Relaxed structures: P-3m1 Tm2O2S(0001) on Pnma SrTa2O6(101)

8 cells of Tm2O2S(0001) on 1 of SrTa2O6(101), with [11-20] along [010]; the film is strained by +2.9% and −3.8% in the plane and +0.5% along its normal. The learned potential PET-MAD placed the film on the substrate, for up to three pairs of terminations. DFT then relaxed up to 6 Å on each side of the interface, with the rest of the substrate held and the rest of the film rigid, and the same atoms of each slab alone.

The interface (144 O, 24 S, 16 Sr, 32 Ta and 48 Tm atoms), relaxed in r2SCAN+rVV10:
264
Lattice="7.6219 0 0 0 12.3511 0 0 0 53.76" pbc="T T F"
Sr 1.905 2.705 7.245
O 4.163 5.93 7.349
O 7.266 5.927 7.345
Sr 5.716 7.763 7.494
O 5.715 10.528 7.866
O 4.02 3.101 8.224
O 7.411 3.101 8.221
O 1.906 10.972 8.31
O 0.148 8.823 8.492
O 3.662 8.82 8.492
O 1.904 4.75 8.601
Ta 3.874 10.859 8.61
Ta 7.56 10.859 8.61
O 4.074 0.354 8.655
O 7.359 0.354 8.654
Ta 3.875 4.948 8.819
Ta 7.556 4.947 8.816
O 1.905 1.737 9.406
O 5.716 5.062 9.531
Ta 0.003 1.956 9.943
Ta 3.812 1.956 9.944
O 5.716 8.165 10.089
O 0.393 6.432 10.208
O 3.416 6.431 10.211
O 5.717 1.972 10.318
Ta 0.062 8.245 10.338
Ta 3.755 8.244 10.338
O 4.047 10.534 10.409
O 7.387 10.535 10.409
O 0.234 3.675 10.707
O 3.576 3.675 10.71
O 1.906 8.806 10.725
O 0.368 0.952 11.573
O 3.442 0.952 11.572
Sr 1.906 11.264 11.611
Sr 5.716 4.187 11.917
Sr 1.905 5.093 11.893
O 4.156 8.481 12.293
O 7.277 8.48 12.292
Sr 5.716 10.596 12.35
O 5.716 0.724 13.07
O 4.075 5.665 13.211
O 7.357 5.665 13.211
Ta 3.841 1.11 13.521
Ta 7.592 1.11 13.521
O 1.905 7.342 13.525
O 0.264 11.368 13.452
O 3.547 11.368 13.452
O 4.194 2.981 13.683
O 7.239 2.981 13.683
O 1.905 1.332 13.851
Ta 3.841 7.478 13.899
Ta 7.592 7.478 13.899
O 1.905 4.353 14.367
O 5.716 7.616 14.476
Ta 0.03 4.491 14.945
Ta 3.781 4.491 14.945
O 5.716 10.637 14.993
O 0.383 8.989 15.161
O 3.428 8.989 15.161
O 5.716 4.628 15.319
Ta 0.03 10.86 15.323
Ta 3.781 10.86 15.323
O 4.075 0.602 15.392
O 7.357 0.602 15.392
O 0.264 6.304 15.633
O 3.547 6.304 15.633
O 1.905 11.245 15.774
Sr 1.905 1.373 16.532
O 0.383 3.523 16.554
O 3.428 3.523 16.554
Sr 5.716 6.773 16.927
Sr 1.905 7.743 16.914
Sr 5.716 0.792 17.309
O 4.194 10.993 17.287
O 7.239 10.993 17.287
O 5.716 3.271 18.066
O 4.075 8.212 18.207
O 7.357 8.212 18.207
O 0.264 1.563 18.449
O 3.547 1.563 18.449
Ta 3.841 3.656 18.518
Ta 7.592 3.656 18.518
O 1.905 9.889 18.522
O 4.194 5.527 18.68
O 7.239 5.527 18.68
O 1.905 3.879 18.848
Ta 3.841 10.025 18.896
Ta 7.592 10.025 18.896
O 1.905 6.899 19.364
O 5.716 10.163 19.473
Ta 0.03 7.038 19.942
Ta 3.781 7.038 19.942
O 5.716 0.832 19.99
O 0.383 11.535 20.158
O 3.428 11.535 20.158
Ta 0.03 1.055 20.32
Ta 3.781 1.055 20.32
O 5.716 7.174 20.316
O 4.075 3.148 20.389
O 7.357 3.148 20.389
O 0.264 8.851 20.63
O 3.547 8.851 20.63
O 1.905 1.441 20.771
O 0.324 5.959 21.494
O 3.486 5.96 21.494
Sr 1.905 3.867 21.619
Sr 5.716 9.415 21.922
Sr 1.905 10.334 21.869
O 4.165 1.249 22.282
O 7.267 1.249 22.282
Sr 5.716 3.275 22.277
O 5.716 5.707 23.022
O 4.005 10.896 23.141
O 7.427 10.897 23.141
O 1.905 0.34 23.547
Ta 3.882 6.172 23.457
Ta 7.549 6.172 23.457
O 0.178 4.03 23.642
O 3.631 4.03 23.642
O 1.905 6.241 23.579
O 4.142 8.044 23.593
O 7.289 8.044 23.593
Ta 0.017 0.334 23.933
Ta 3.793 0.333 23.933
O 1.905 9.37 24.304
O 5.716 0.478 24.381
Ta 0.036 9.632 24.873
Ta 3.774 9.632 24.874
O 5.716 9.769 25.05
O 0.213 1.909 25.292
O 3.596 1.909 25.292
O 4.003 5.806 25.364
O 7.428 5.806 25.364
Ta 0.027 3.779 25.555
Ta 3.781 3.778 25.555
O 0.272 11.432 25.556
O 3.539 11.432 25.556
O 5.715 3.693 25.804
Sr 1.904 7.004 25.87
O 1.904 4.226 26.187
O 0.253 8.668 26.447
O 3.556 8.667 26.447
Sr 5.717 11.793 26.494
O 3.882 3.936 27.872
O 7.546 3.937 27.872
O 1.902 7.016 28.216
O 5.713 7.167 28.172
O 1.901 0.995 28.263
O 5.712 0.935 28.352
O 3.963 10.481 28.389
O 7.459 10.481 28.388
Tm 1.902 4.943 28.591
Tm 5.713 5.1 28.613
Tm 3.851 8.247 28.573
Tm 7.575 8.247 28.572
Tm 0 1.932 28.815
Tm 3.803 1.931 28.814
Tm 1.901 11.277 28.759
Tm 5.711 11.252 29.378
S 3.814 6.05 30.512
S 7.611 6.05 30.512
S 1.901 3.035 30.567
S 5.712 3.043 30.578
S 1.901 9.198 30.569
S 5.712 9.085 30.716
S 0.078 -0.001 30.77
S 3.724 0 30.77
Tm 1.901 7.128 32.416
Tm 1.901 0.987 32.525
Tm 5.712 0.997 32.511
Tm 3.808 4.077 32.455
Tm 7.615 4.077 32.455
Tm 5.712 7.104 32.466
Tm 0.009 10.207 32.492
Tm 3.792 10.207 32.492
O 1.901 5.039 33.028
O 5.712 5.019 33.046
O 0.006 8.093 33.037
O 3.795 8.093 33.037
O 5.712 11.22 33.042
O 3.81 1.991 33.06
O 7.614 1.991 33.06
O 1.901 11.207 33.07
O 1.9 1.015 34.714
O 5.711 1.015 34.714
O 3.806 4.102 34.714
O 7.617 4.102 34.714
O 1.9 7.19 34.714
O 5.711 7.19 34.714
O 3.806 10.278 34.714
O 7.617 10.278 34.714
Tm 3.806 1.993 35.288
Tm 7.617 1.993 35.288
Tm 1.901 5.081 35.288
Tm 5.712 5.081 35.288
Tm 3.806 8.169 35.288
Tm 7.617 8.169 35.288
Tm 1.901 11.256 35.288
Tm 5.712 11.256 35.288
S 1.9 3.028 37.133
S 5.711 3.028 37.133
S 3.805 6.115 37.133
S 7.616 6.115 37.133
S 1.9 9.203 37.133
S 5.711 9.203 37.133
S 3.805 12.291 37.133
S 7.616 12.291 37.133
Tm 1.901 0.975 38.979
Tm 5.712 0.975 38.979
Tm 3.807 4.063 38.979
Tm 7.618 4.063 38.979
Tm 1.901 7.151 38.979
Tm 5.712 7.151 38.979
Tm 3.807 10.239 38.979
Tm 7.618 10.239 38.979
O 3.807 1.953 39.553
O 7.618 1.953 39.553
O 1.901 5.041 39.553
O 5.712 5.041 39.553
O 3.807 8.129 39.553
O 7.618 8.129 39.553
O 1.901 11.217 39.553
O 5.712 11.217 39.553
O 1.9 1.015 41.223
O 5.711 1.015 41.223
O 3.806 4.102 41.223
O 7.617 4.102 41.223
O 1.9 7.19 41.223
O 5.711 7.19 41.223
O 3.806 10.278 41.223
O 7.617 10.278 41.223
Tm 3.804 1.993 41.85
Tm 7.615 1.993 41.85
Tm 1.899 5.08 41.85
Tm 5.71 5.08 41.85
Tm 3.804 8.168 41.85
Tm 7.615 8.168 41.85
Tm 1.899 11.256 41.85
Tm 5.71 11.256 41.85
S 1.9 3.023 43.746
S 5.711 3.023 43.746
S 3.805 6.111 43.746
S 7.616 6.111 43.746
S 1.9 9.198 43.746
S 5.711 9.198 43.746
S 3.805 12.286 43.746
S 7.616 12.286 43.746
Tm 1.901 0.971 45.65
Tm 5.712 0.971 45.65
Tm 3.807 4.059 45.65
Tm 7.618 4.059 45.65
Tm 1.901 7.147 45.65
Tm 5.712 7.147 45.65
Tm 3.807 10.235 45.65
Tm 7.618 10.235 45.65
O 3.808 1.962 46.28
O 7.619 1.962 46.28
O 1.902 5.05 46.28
O 5.713 5.05 46.28
O 3.808 8.137 46.28
O 7.619 8.137 46.28
O 1.902 11.225 46.28
O 5.713 11.225 46.28

The strained slab of P-3m1 Tm2O2S(0001) alone (48 O, 24 S and 48 Tm atoms), relaxed in r2SCAN+rVV10:
120
Lattice="7.6219 0 0 0 12.3511 0 0 0 32" pbc="T T F"
O 1.897 0.973 7.068
O 5.708 0.973 7.068
O 3.802 4.061 7.068
O 7.613 4.061 7.068
O 1.897 7.149 7.068
O 5.708 7.149 7.068
O 3.802 10.237 7.068
O 7.613 10.237 7.068
Tm 3.802 1.973 7.663
Tm 7.613 1.973 7.663
Tm 1.897 5.061 7.663
Tm 5.707 5.061 7.663
Tm 3.802 8.149 7.663
Tm 7.613 8.149 7.663
Tm 1.897 11.236 7.663
Tm 5.707 11.236 7.663
S 1.896 3.007 9.51
S 5.707 3.007 9.51
S 3.802 6.095 9.51
S 7.613 6.095 9.51
S 1.896 9.183 9.51
S 5.707 9.183 9.51
S 3.802 12.271 9.51
S 7.613 12.271 9.51
Tm 1.896 0.956 11.361
Tm 5.707 0.956 11.361
Tm 3.802 4.044 11.361
Tm 7.613 4.044 11.361
Tm 1.896 7.132 11.361
Tm 5.707 7.132 11.361
Tm 3.802 10.22 11.361
Tm 7.613 10.22 11.361
O 3.802 1.94 11.932
O 7.613 1.94 11.932
O 1.896 5.028 11.932
O 5.707 5.028 11.932
O 3.802 8.116 11.932
O 7.613 8.116 11.932
O 1.896 11.204 11.932
O 5.707 11.204 11.932
O 1.896 1.003 13.605
O 5.707 1.003 13.605
O 3.802 4.091 13.605
O 7.613 4.091 13.605
O 1.896 7.179 13.605
O 5.707 7.179 13.605
O 3.802 10.267 13.605
O 7.613 10.267 13.605
Tm 3.802 1.982 14.179
Tm 7.613 1.982 14.179
Tm 1.897 5.069 14.179
Tm 5.707 5.069 14.179
Tm 3.802 8.157 14.179
Tm 7.613 8.157 14.179
Tm 1.897 11.245 14.179
Tm 5.707 11.245 14.179
S 1.896 3.016 16.025
S 5.707 3.016 16.025
S 3.801 6.104 16.025
S 7.612 6.104 16.025
S 1.896 9.192 16.025
S 5.707 9.192 16.025
S 3.801 12.28 16.025
S 7.612 12.28 16.025
Tm 1.897 0.964 17.87
Tm 5.708 0.964 17.87
Tm 3.802 4.052 17.87
Tm 7.613 4.052 17.87
Tm 1.897 7.139 17.87
Tm 5.708 7.139 17.87
Tm 3.802 10.227 17.87
Tm 7.613 10.227 17.87
O 3.802 1.942 18.445
O 7.613 1.942 18.445
O 1.897 5.03 18.445
O 5.708 5.03 18.445
O 3.802 8.117 18.445
O 7.613 8.117 18.445
O 1.897 11.205 18.445
O 5.708 11.205 18.445
O 1.896 1.003 20.114
O 5.707 1.003 20.114
O 3.802 4.091 20.114
O 7.613 4.091 20.114
O 1.896 7.179 20.114
O 5.707 7.179 20.114
O 3.802 10.267 20.114
O 7.613 10.267 20.114
Tm 3.8 1.981 20.741
Tm 7.611 1.981 20.741
Tm 1.894 5.069 20.741
Tm 5.705 5.069 20.741
Tm 3.8 8.157 20.741
Tm 7.611 8.157 20.741
Tm 1.894 11.245 20.741
Tm 5.705 11.245 20.741
S 1.895 3.011 22.637
S 5.706 3.011 22.637
S 3.801 6.099 22.637
S 7.612 6.099 22.637
S 1.895 9.187 22.637
S 5.706 9.187 22.637
S 3.801 12.275 22.637
S 7.612 12.275 22.637
Tm 1.897 0.96 24.542
Tm 5.708 0.96 24.542
Tm 3.803 4.048 24.542
Tm 7.614 4.048 24.542
Tm 1.897 7.136 24.542
Tm 5.708 7.136 24.542
Tm 3.803 10.223 24.542
Tm 7.614 10.223 24.542
O 3.804 1.95 25.172
O 7.615 1.95 25.172
O 1.898 5.038 25.172
O 5.709 5.038 25.172
O 3.804 8.126 25.172
O 7.615 8.126 25.172
O 1.898 11.214 25.172
O 5.709 11.214 25.172

The interface (144 O, 24 S, 16 Sr, 32 Ta and 48 Tm atoms), relaxed in r2SCAN+rVV10:
264
Lattice="7.6219 0 0 0 12.3511 0 0 0 53.76" pbc="T T F"
Sr 5.713 1.716 7.214
O 4.14 5.911 7.252
O 7.293 5.909 7.254
Sr 5.718 7.699 7.433
O 5.716 10.53 7.729
O 4.033 3.078 8.138
O 7.395 3.078 8.137
O 1.907 10.95 8.275
O 4.112 0.342 8.407
O 7.321 0.343 8.403
O 0.136 8.821 8.411
O 3.675 8.819 8.411
Ta 3.864 10.825 8.517
Ta 7.573 10.826 8.517
Ta 3.838 4.918 8.708
Ta 7.596 4.917 8.71
O 1.905 4.871 8.786
O 1.905 1.583 9.404
O 5.716 5.03 9.411
Ta 0.076 1.937 9.855
Ta 3.734 1.939 9.857
O 5.716 1.862 10.009
O 5.717 8.236 10.027
O 0.298 6.436 10.177
O 3.511 6.436 10.178
Ta 0.053 8.245 10.283
Ta 3.765 8.244 10.282
O 4.051 10.579 10.315
O 7.384 10.579 10.316
O 1.907 8.807 10.636
O 0.233 3.619 10.65
O 3.578 3.62 10.653
O 0.325 0.925 11.499
O 3.484 0.925 11.499
Sr 1.906 11.273 11.529
Sr 5.716 4.202 11.816
Sr 1.905 5.109 11.772
O 4.152 8.502 12.225
O 7.282 8.502 12.224
Sr 5.716 10.615 12.271
O 5.716 0.724 12.994
O 4.075 5.665 13.135
O 7.357 5.665 13.135
Ta 3.841 1.11 13.445
Ta 7.592 1.11 13.445
O 1.905 7.342 13.449
O 0.264 11.368 13.376
O 3.547 11.368 13.376
O 4.194 2.981 13.607
O 7.239 2.981 13.607
O 1.905 1.332 13.775
Ta 3.841 7.478 13.823
Ta 7.592 7.478 13.823
O 1.905 4.353 14.292
O 5.716 7.616 14.4
Ta 0.03 4.491 14.869
Ta 3.781 4.491 14.869
O 5.716 10.637 14.917
O 0.383 8.989 15.085
O 3.428 8.989 15.085
O 5.716 4.628 15.243
Ta 0.03 10.86 15.247
Ta 3.781 10.86 15.247
O 4.075 0.602 15.316
O 7.357 0.602 15.316
O 0.264 6.304 15.557
O 3.547 6.304 15.557
O 1.905 11.245 15.698
Sr 1.905 1.373 16.456
O 0.383 3.523 16.478
O 3.428 3.523 16.478
Sr 1.905 7.743 16.838
Sr 5.716 6.773 16.851
Sr 5.716 0.792 17.233
O 4.194 10.993 17.211
O 7.239 10.993 17.211
O 5.716 3.271 17.99
O 4.075 8.212 18.131
O 7.357 8.212 18.131
O 0.264 1.563 18.373
O 3.547 1.563 18.373
Ta 3.841 3.656 18.442
Ta 7.592 3.656 18.442
O 1.905 9.889 18.446
O 4.194 5.527 18.604
O 7.239 5.527 18.604
O 1.905 3.879 18.772
Ta 3.841 10.025 18.82
Ta 7.592 10.025 18.82
O 1.905 6.899 19.288
O 5.716 10.163 19.397
O 5.716 0.832 19.914
Ta 0.03 7.038 19.866
Ta 3.781 7.038 19.866
O 0.383 11.535 20.082
O 3.428 11.535 20.082
Ta 0.03 1.055 20.244
Ta 3.781 1.055 20.244
O 5.716 7.174 20.24
O 4.075 3.148 20.313
O 7.357 3.148 20.313
O 0.264 8.851 20.554
O 3.547 8.851 20.554
O 1.905 1.441 20.695
O 0.324 5.971 21.431
O 3.487 5.971 21.431
Sr 1.905 3.863 21.567
Sr 1.905 10.277 21.835
Sr 5.716 9.362 21.892
O 4.152 1.283 22.191
O 7.281 1.284 22.191
Sr 5.716 3.317 22.2
O 5.716 5.765 22.968
O 4.022 10.925 23.037
O 7.41 10.925 23.037
Ta 3.871 6.193 23.4
Ta 7.561 6.193 23.4
O 1.905 6.192 23.537
O 4.036 8.061 23.538
O 7.397 8.061 23.538
O 0.144 4.043 23.604
O 3.666 4.043 23.604
O 1.905 0.357 23.675
Ta 3.902 0.304 23.81
Ta 7.531 0.304 23.81
O 5.716 0.633 24.294
O 1.905 9.474 24.359
O 5.716 9.678 24.799
Ta 3.816 9.658 24.904
Ta 7.616 9.658 24.904
O 0.25 1.957 25.254
O 3.561 1.957 25.254
O 3.991 5.833 25.32
O 7.441 5.833 25.32
Ta 0.015 3.826 25.521
Ta 3.795 3.826 25.522
O 0.141 11.466 25.503
O 3.67 11.466 25.503
O 5.716 3.733 25.797
Sr 1.905 7.056 25.828
Sr 1.906 0.499 26.225
O 1.905 4.228 26.172
O 0.179 8.656 26.434
O 3.631 8.656 26.434
O 3.883 3.957 27.897
O 7.549 3.957 27.897
O 1.905 7.031 28.192
O 5.715 7.182 28.179
O 5.715 1.02 28.323
O 0.036 10.439 28.436
O 3.772 10.439 28.436
O 1.904 1.024 28.462
Tm 1.905 4.954 28.597
Tm 5.716 5.137 28.633
Tm 3.833 8.245 28.598
Tm 7.597 8.245 28.598
Tm 3.886 1.988 28.937
Tm 7.545 1.988 28.936
Tm 5.715 11.292 28.915
Tm 1.904 11.239 29.173
S 3.814 6.064 30.529
S 7.617 6.064 30.529
S 1.904 3.078 30.631
S 5.715 3.086 30.634
S 1.904 9.127 30.688
S 5.715 9.196 30.657
S 3.843 12.346 30.79
S 7.587 12.346 30.79
Tm 1.904 0.996 32.537
Tm 5.715 0.993 32.548
Tm 0.001 4.098 32.498
Tm 3.807 4.098 32.498
Tm 1.904 7.137 32.478
Tm 5.715 7.146 32.457
Tm 3.818 10.221 32.513
Tm 7.613 10.221 32.513
O 0.001 2.005 33.086
O 3.808 2.005 33.086
O 1.904 5.051 33.072
O 5.715 5.055 33.066
O 3.811 8.106 33.065
O 7.619 8.106 33.065
O 1.904 11.227 33.079
O 5.715 11.226 33.096
O 1.904 1.03 34.742
O 5.715 1.03 34.742
O 3.809 4.118 34.742
O 7.62 4.118 34.742
O 1.904 7.206 34.742
O 5.715 7.206 34.742
O 3.809 10.294 34.742
O 7.62 10.294 34.742
Tm 3.81 2.009 35.316
Tm 7.621 2.009 35.316
Tm 1.904 5.096 35.316
Tm 5.715 5.096 35.316
Tm 3.81 8.184 35.316
Tm 7.621 8.184 35.316
Tm 1.904 11.272 35.316
Tm 5.715 11.272 35.316
S 1.904 3.043 37.161
S 5.714 3.043 37.161
S 3.809 6.131 37.161
S 7.62 6.131 37.161
S 1.904 9.219 37.161
S 5.714 9.219 37.161
S 3.809 12.307 37.161
S 7.62 12.307 37.161
Tm 1.905 0.991 39.007
Tm 5.716 0.991 39.007
Tm -0.001 4.079 39.007
Tm 3.81 4.079 39.007
Tm 1.905 7.167 39.007
Tm 5.716 7.167 39.007
Tm -0.001 10.254 39.007
Tm 3.81 10.254 39.007
O -0.001 1.969 39.581
O 3.81 1.969 39.581
O 1.905 5.057 39.581
O 5.716 5.057 39.581
O -0.001 8.145 39.581
O 3.81 8.145 39.581
O 1.905 11.232 39.581
O 5.716 11.232 39.581
O 1.904 1.03 41.251
O 5.715 1.03 41.251
O 3.809 4.118 41.251
O 7.62 4.118 41.251
O 1.904 7.206 41.251
O 5.715 7.206 41.251
O 3.809 10.294 41.251
O 7.62 10.294 41.251
Tm 3.808 2.008 41.878
Tm 7.619 2.008 41.878
Tm 1.902 5.096 41.878
Tm 5.713 5.096 41.878
Tm 3.808 8.184 41.878
Tm 7.619 8.184 41.878
Tm 1.902 11.272 41.878
Tm 5.713 11.272 41.878
S 1.903 3.038 43.773
S 5.714 3.038 43.773
S 3.809 6.126 43.773
S 7.62 6.126 43.773
S 1.903 9.214 43.773
S 5.714 9.214 43.773
S 3.809 12.302 43.773
S 7.62 12.302 43.773
Tm 1.905 0.987 45.678
Tm 5.716 0.987 45.678
Tm 0 4.075 45.678
Tm 3.81 4.075 45.678
Tm 1.905 7.163 45.678
Tm 5.716 7.163 45.678
Tm 0 10.251 45.678
Tm 3.81 10.251 45.678
O 0.001 1.977 46.308
O 3.812 1.977 46.308
O 1.906 5.065 46.308
O 5.717 5.065 46.308
O 0.001 8.153 46.308
O 3.812 8.153 46.308
O 1.906 11.241 46.308
O 5.717 11.241 46.308

The interface (144 O, 24 S, 16 Sr, 32 Ta and 48 Tm atoms), relaxed in r2SCAN+rVV10:
264
Lattice="7.6219 0 0 0 12.3511 0 0 0 53.76" pbc="T T F"
O 3.958 11.691 6.509
O 4.057 5.96 6.97
Sr 5.389 1.343 7.118
Sr 5.615 7.776 7.529
O 5.86 10.458 7.808
O 7.255 2.986 8.147
O 4.077 3.144 8.131
Ta 3.781 10.985 8.154
O 1.757 5.002 8.25
O 3.663 8.952 8.289
O 1.814 11.041 8.333
O 0.194 8.727 8.446
Ta 3.726 5.06 8.473
O 7.184 0.312 8.637
Ta 7.554 10.707 8.61
O 5.944 5.404 8.683
O 4.149 0.391 8.916
Ta 0.026 4.657 8.939
O 1.831 1.864 9.452
Ta 7.537 1.767 9.842
O 3.565 6.536 9.791
Ta 3.667 2.081 9.898
O 5.743 8.152 10.011
O 0.368 6.346 10.203
Ta 3.768 8.47 10.198
O 5.7 2.142 10.285
Ta 0.041 8.161 10.329
O 4.042 10.415 10.317
O 7.412 10.443 10.419
O 3.586 3.893 10.54
O 0.199 3.746 10.587
O 1.895 8.697 10.686
O 0.332 0.922 11.503
Sr 1.985 11.253 11.475
O 3.408 1.093 11.557
Sr 5.677 4.177 11.928
Sr 1.971 5.232 11.851
O 4.154 8.407 12.222
O 7.252 8.446 12.246
Sr 5.687 10.579 12.259
O 5.716 0.724 13.023
O 4.075 5.665 13.164
O 7.357 5.665 13.164
O 0.264 11.368 13.405
O 3.547 11.368 13.405
Ta 3.841 1.11 13.474
Ta 7.592 1.11 13.474
O 1.905 7.342 13.478
O 4.194 2.981 13.636
O 7.239 2.981 13.636
O 1.905 1.332 13.804
Ta 3.841 7.478 13.852
Ta 7.592 7.478 13.852
O 1.905 4.353 14.321
O 5.716 7.616 14.429
Ta 0.03 4.491 14.898
Ta 3.781 4.491 14.898
O 5.716 10.637 14.946
O 0.383 8.989 15.114
O 3.428 8.989 15.114
O 4.075 0.602 15.345
O 7.357 0.602 15.345
O 5.716 4.628 15.272
Ta 0.03 10.86 15.276
Ta 3.781 10.86 15.276
O 0.264 6.304 15.586
O 3.547 6.304 15.586
O 1.905 11.245 15.727
Sr 1.905 1.373 16.485
O 0.383 3.523 16.507
O 3.428 3.523 16.507
Sr 5.716 6.773 16.88
Sr 1.905 7.743 16.867
O 4.194 10.993 17.24
O 7.239 10.993 17.24
Sr 5.716 0.792 17.262
O 5.716 3.271 18.02
O 4.075 8.212 18.161
O 7.357 8.212 18.161
O 0.264 1.563 18.402
O 3.547 1.563 18.402
Ta 3.841 3.656 18.471
Ta 7.592 3.656 18.471
O 1.905 9.889 18.475
O 4.194 5.527 18.633
O 7.239 5.527 18.633
O 1.905 3.879 18.801
Ta 3.841 10.025 18.849
Ta 7.592 10.025 18.849
O 1.905 6.899 19.317
O 5.716 10.163 19.426
O 5.716 0.832 19.943
Ta 0.03 7.038 19.895
Ta 3.781 7.038 19.895
O 0.383 11.535 20.111
O 3.428 11.535 20.111
Ta 0.03 1.055 20.273
Ta 3.781 1.055 20.273
O 4.075 3.148 20.342
O 7.357 3.148 20.342
O 5.716 7.174 20.269
O 0.264 8.851 20.583
O 3.547 8.851 20.583
O 1.905 1.441 20.724
Sr 1.886 3.924 21.502
O 0.346 6.119 21.539
O 3.442 6.079 21.514
Sr 1.875 10.319 21.821
Sr 5.774 9.3 21.886
O 7.206 1.088 22.185
O 4.159 1.26 22.233
Sr 5.785 3.308 22.256
O 5.717 5.871 23.08
O 7.409 10.612 23.235
O 4.022 10.769 23.168
O 1.901 0.04 23.446
O 3.606 4.11 23.376
Ta 3.85 6.363 23.439
O 0.234 4.119 23.458
Ta 7.597 6.09 23.574
O 4.164 8.189 23.57
Ta 7.509 0.112 23.829
O 1.93 6.407 23.758
Ta 3.767 0.408 23.892
O 7.37 8.008 23.999
O 5.667 0.329 24.283
O 0.368 1.804 24.773
Ta 3.838 9.864 24.818
O 3.415 1.885 25.059
O 2.093 9.166 25.092
Ta 3.764 3.842 25.189
O 4.002 5.808 25.325
Ta 7.549 9.514 25.279
O 5.661 3.505 25.392
Ta 0.011 3.548 25.539
O 7.479 5.576 25.468
O 5.59 9.567 25.507
O 0.25 11.392 25.588
O 3.472 11.55 25.566
O 2.019 4.04 25.935
Sr 1.835 6.768 26.341
Sr 1.69 0.759 26.582
O 0.198 8.669 26.891
O 0.091 2.712 27.186
O 2.205 7.628 28.75
O 2.175 1.472 28.877
O 3.991 4.644 28.902
O 5.843 7.748 28.903
O 0.251 10.945 28.897
O 5.824 1.546 28.977
O 0.228 4.828 28.964
O 3.979 10.831 28.956
Tm 0.184 8.763 29.111
Tm 0.143 2.632 29.324
Tm 5.909 5.695 29.525
Tm 4.025 8.748 29.543
Tm 5.908 11.839 29.532
Tm 4.016 2.567 29.575
Tm 2.118 5.639 29.689
Tm 2.122 11.792 29.734
S 5.921 3.618 31.349
S 0.199 6.754 31.349
S 5.929 9.777 31.34
S 4.022 0.52 31.415
S 0.188 0.553 31.367
S 2.094 3.561 31.37
S 4.022 6.698 31.387
S 2.091 9.709 31.356
Tm 2.101 1.549 33.225
Tm 5.924 1.558 33.217
Tm 0.197 4.65 33.2
Tm 4.016 4.639 33.216
Tm 2.099 7.727 33.221
Tm 5.928 7.738 33.208
Tm 0.195 10.815 33.2
Tm 4.019 10.806 33.211
O 0.201 2.548 33.788
O 4.013 2.541 33.787
O 2.106 5.618 33.779
O 5.92 5.628 33.78
O 0.201 8.72 33.793
O 4.014 8.709 33.785
O 2.104 11.789 33.777
O 5.92 11.799 33.785
O 2.107 1.602 35.449
O 5.918 1.602 35.449
O 0.202 4.689 35.449
O 4.013 4.689 35.449
O 2.107 7.777 35.449
O 5.918 7.777 35.449
O 0.202 10.865 35.449
O 4.013 10.865 35.449
Tm 0.202 2.58 36.023
Tm 4.013 2.58 36.023
Tm 2.108 5.668 36.023
Tm 5.919 5.668 36.023
Tm 0.202 8.756 36.023
Tm 4.013 8.756 36.023
Tm 2.108 11.844 36.023
Tm 5.919 11.844 36.023
S 0.201 0.527 37.869
S 4.012 0.527 37.869
S 2.107 3.615 37.869
S 5.918 3.615 37.869
S 0.201 6.702 37.869
S 4.012 6.702 37.869
S 2.107 9.79 37.869
S 5.918 9.79 37.869
Tm 2.108 1.562 39.714
Tm 5.919 1.562 39.714
Tm 0.203 4.65 39.714
Tm 4.014 4.65 39.714
Tm 2.108 7.738 39.714
Tm 5.919 7.738 39.714
Tm 0.203 10.826 39.714
Tm 4.014 10.826 39.714
O 0.202 2.54 40.288
O 4.013 2.54 40.288
O 2.108 5.628 40.288
O 5.919 5.628 40.288
O 0.202 8.716 40.288
O 4.013 8.716 40.288
O 2.108 11.804 40.288
O 5.919 11.804 40.288
O 2.107 1.602 41.958
O 5.918 1.602 41.958
O 0.202 4.689 41.958
O 4.013 4.689 41.958
O 2.107 7.777 41.958
O 5.918 7.777 41.958
O 0.202 10.865 41.958
O 4.013 10.865 41.958
Tm 0.2 2.58 42.585
Tm 4.011 2.58 42.585
Tm 2.105 5.667 42.585
Tm 5.916 5.667 42.585
Tm 0.2 8.755 42.585
Tm 4.011 8.755 42.585
Tm 2.105 11.843 42.585
Tm 5.916 11.843 42.585
S 0.201 0.522 44.481
S 4.012 0.522 44.481
S 2.107 3.61 44.481
S 5.918 3.61 44.481
S 0.201 6.698 44.481
S 4.012 6.698 44.481
S 2.107 9.785 44.481
S 5.918 9.785 44.481
Tm 2.108 1.559 46.385
Tm 5.919 1.559 46.385
Tm 0.203 4.646 46.385
Tm 4.014 4.646 46.385
Tm 2.108 7.734 46.385
Tm 5.919 7.734 46.385
Tm 0.203 10.822 46.385
Tm 4.014 10.822 46.385
O 0.204 2.549 47.015
O 4.015 2.549 47.015
O 2.109 5.637 47.015
O 5.92 5.637 47.015
O 0.204 8.724 47.015
O 4.015 8.724 47.015
O 2.109 11.812 47.015
O 5.92 11.812 47.015
